Relaxed structures from a DFT study of the recoil ejection of F from the surface of Si0.5Ge0.5(100)-(2×1), with one H on each dimer atom, then modified (H replaced by F: 1.6 per nm²)

They can include metastable forms, forms that only their symmetry keeps from distorting, and reference structures, such as a clean host or a free molecule. Many lattices were held, and may come from another functional. Learned potentials proposed many of the starting structures, and made any amorphous part.

A slab (2 F, 28 Ge, 22 H and 28 Si atoms), relaxed in r2SCAN with the first 32 atoms held:
80
Lattice="11.0667 0 0 0 11.0667 0 0 0 24.6" pbc="T T F"
H 3.598 0.842 2.015
H 9.121 0.841 2.006
H 4.704 1.916 2.021
H 10.257 1.954 2.036
H 0.807 3.582 2.037
H 6.372 3.599 2.017
H 1.93 4.685 2.029
H 7.483 4.721 2.046
H 9.133 6.326 2.044
H 3.584 6.371 2
H 4.724 7.489 2.036
H 10.237 7.505 2.044
H 0.831 9.102 2.049
H 6.342 9.119 2.042
H 1.928 10.234 2.017
H 7.467 10.225 2.018
Ge 2.767 0 2.959
Ge 8.3 0 2.959
Si 0 2.767 2.959
Ge 5.533 2.767 2.959
Ge 2.767 5.533 2.959
Si 8.3 5.533 2.959
Si 0 8.3 2.959
Si 5.533 8.3 2.959
Si 1.383 1.383 4.343
Ge 6.917 1.383 4.343
Si 4.15 4.15 4.343
Ge 9.683 4.15 4.343
Si 1.383 6.917 4.343
Si 6.917 6.917 4.343
Ge 4.15 9.683 4.343
Ge 9.683 9.683 4.343
Si 2.72 2.811 5.669
Si 0.053 5.513 5.701
Ge 5.537 5.53 5.722
Ge 2.754 8.279 5.743
Si 8.257 8.301 5.685
Si 5.548 11.047 5.718
Ge 0.002 0.044 5.763
Ge 8.334 2.741 5.787
Ge 4.111 1.388 6.984
Ge 9.664 6.9 6.987
Si 1.365 4.127 7.132
Si 6.938 4.162 7.069
Si 1.401 9.703 7.066
Si 9.718 1.401 7.226
Ge 4.164 6.918 7.217
Ge 6.908 9.666 7.173
Ge 5.529 2.774 8.375
Si 8.277 5.551 8.368
Ge 11.046 8.327 8.373
Si 2.766 11.065 8.367
Ge 8.345 -0.001 8.637
Si 0.034 2.764 8.575
Ge 2.73 5.494 8.612
Si 5.533 8.304 8.642
Si 1.451 1.297 9.827
Si 4.079 9.769 9.838
Ge 9.634 4.233 9.861
Si 6.982 6.847 9.852
Ge 1.3 6.992 9.939
Si 9.779 9.62 9.923
Ge 6.838 1.44 9.95
Ge 4.222 4.085 9.956
Si 4.98 0.461 11.099
Si 6.061 5.089 11.127
Si 10.517 6.066 11.125
Ge 8.785 7.8 11.129
Ge 2.263 8.891 11.14
Si 0.505 10.605 11.08
Ge 3.246 2.192 11.154
Ge 7.773 3.335 11.18
H 5.715 5.5 12.516
H 0.16 11.016 12.47
H 2.829 2.521 12.602
H 8.189 2.986 12.624
H 8.373 8.154 12.573
H 2.668 8.54 12.586
F 5.341 11.06 12.609
F 10.871 5.649 12.65
